Relaxed crystal structures

Ti (Fm-3m), relaxed in r2SCAN:
{"group": "Fm-3m", "cell": {"a": 4.118}, "sites": [["Ti", "4a", 0, 0, 0]]}

Ti3Zn2O (P4132), relaxed in PBEsol:
{"group": "P4_132", "cell": {"a": 6.748}, "sites": [["Ti", "12d", 0.125, 0.2099, 0.4599], ["Zn", "8c", 0.0717, 0.0717, 0.0717], ["O", "4a", 0.375, 0.375, 0.375]]}

Ti6Ga2O (C2/m), no spin, relaxed in r2SCAN:
{"group": "C2/m", "cell": {"a": 9.816, "b": 5.77, "c": 4.66, "beta": 90.46}, "sites": [["Ti", "4i", 0.1646, 0, 0.7259], ["Ti", "8j", 0.0888, 0.2573, 0.2578], ["Ga", "4i", 0.3339, 0, 0.2452], ["O", "2a", 0, 0, 0]]}

Ti6O2N3 (C2/m), relaxed in r2SCAN:
{"group": "C2/m", "cell": {"a": 5.205, "b": 9.05, "c": 5.124, "beta": 109.89}, "sites": [["Ti", "4i", 0.2441, 0, 0.2375], ["Ti", "8j", 0.2468, 0.3335, 0.2336], ["N", "4g", 0, 0.1671, 0], ["N", "2b", 0, 0.5, 0], ["O", "4h", 0, 0.3338, 0.5]]}
